Relaxed structures: CaI2 on Bi2Te2S

In the stack, the two sheets are strained by up to about 3% to share a cell.

The stack (Bi26Ca12I24S13Te26), relaxed in r2SCAN+rVV10:
101
Lattice="15.4111 0 0 -7.7055 13.3464 0 0 0 28.407" pbc="T T F"
Te 0 0 7.023
Te 11.261 1.026 7.022
Te 7.111 2.053 7.022
Te 2.963 3.081 7.023
Te -1.185 4.106 7.023
Te 10.078 5.133 7.022
Te 5.928 6.161 7.022
Te 1.778 7.187 7.023
Te -2.37 8.213 7.023
Te 8.892 9.239 7.023
Te 4.742 10.266 7.023
Te 0.592 11.293 7.023
Te -3.557 12.32 7.023
Bi 8.892 0.345 8.791
Bi 4.746 1.368 8.79
Bi 0.594 2.396 8.788
Bi 11.853 3.425 8.79
Bi 7.705 4.447 8.792
Bi 3.558 5.474 8.789
Bi -0.593 6.503 8.786
Bi 10.667 7.527 8.79
Bi 6.518 8.553 8.788
Bi 2.37 9.583 8.787
Bi -1.777 10.608 8.788
Bi -5.927 11.634 8.788
Bi 5.333 12.665 8.789
S 2.367 0.686 10.53
S 13.633 1.703 10.529
S 9.479 2.735 10.52
S 5.338 3.771 10.521
S 1.192 4.789 10.524
S -2.959 5.806 10.524
S 8.306 6.842 10.522
S 4.157 7.881 10.525
S -0.004 8.899 10.521
S -4.153 9.922 10.528
S 7.116 10.954 10.531
S 2.958 11.982 10.525
S -1.198 13.007 10.525
Bi 1.781 7.186 12.239
Bi -2.376 8.212 12.248
Bi 11.264 1.027 12.269
Bi 7.111 2.054 12.271
Bi 2.966 3.076 12.263
Bi -1.184 4.1 12.255
Bi 10.076 5.131 12.268
Bi 5.932 6.163 12.263
Bi 8.889 9.242 12.269
Bi 4.746 10.272 12.259
Bi 0.59 11.298 12.251
Bi -3.562 12.32 12.266
Bi -7.705 13.345 12.271
Te 8.881 0.343 14.034
Te 4.743 1.368 14.041
Te 0.607 2.398 14.033
Te 11.863 3.418 14.036
Te 7.707 4.451 14.043
Te 3.565 5.488 14.016
Te -0.584 6.496 14
Te 10.67 7.516 14.03
Te 6.515 8.564 14.036
Te 2.36 9.59 14.006
Te -1.788 10.597 14.017
Te -5.929 11.629 14.045
Te 5.329 12.669 14.041
I 2.877 0.173 17.822
I 10.596 0.168 17.831
I -0.988 2.395 17.834
I 6.734 2.392 17.822
I 10.576 4.628 17.828
I 6.731 6.833 17.83
I -4.826 9.083 17.835
I 6.737 11.286 17.822
I 2.865 4.605 17.853
I -0.984 6.853 17.875
I 2.889 9.055 17.868
I -0.959 11.303 17.854
Ca 0.31 0.169 19.625
Ca 8.02 0.176 19.632
Ca 4.165 2.389 19.63
Ca 11.866 2.397 19.629
Ca 0.307 4.614 19.64
Ca 8.015 4.617 19.628
Ca -3.552 6.845 19.637
Ca 4.167 6.836 19.639
Ca 0.312 9.071 19.646
Ca 8.015 9.067 19.627
Ca -3.544 11.296 19.631
Ca 4.169 11.295 19.633
I 5.447 0.171 21.423
I 13.155 0.17 21.423
I 1.594 2.39 21.424
I 9.301 2.395 21.423
I -2.261 4.618 21.425
I 5.449 4.616 21.424
I 1.595 6.841 21.427
I 9.298 6.844 21.423
I -2.261 9.07 21.426
I 5.451 9.067 21.424
I -6.112 11.294 21.423
I 1.598 11.296 21.426
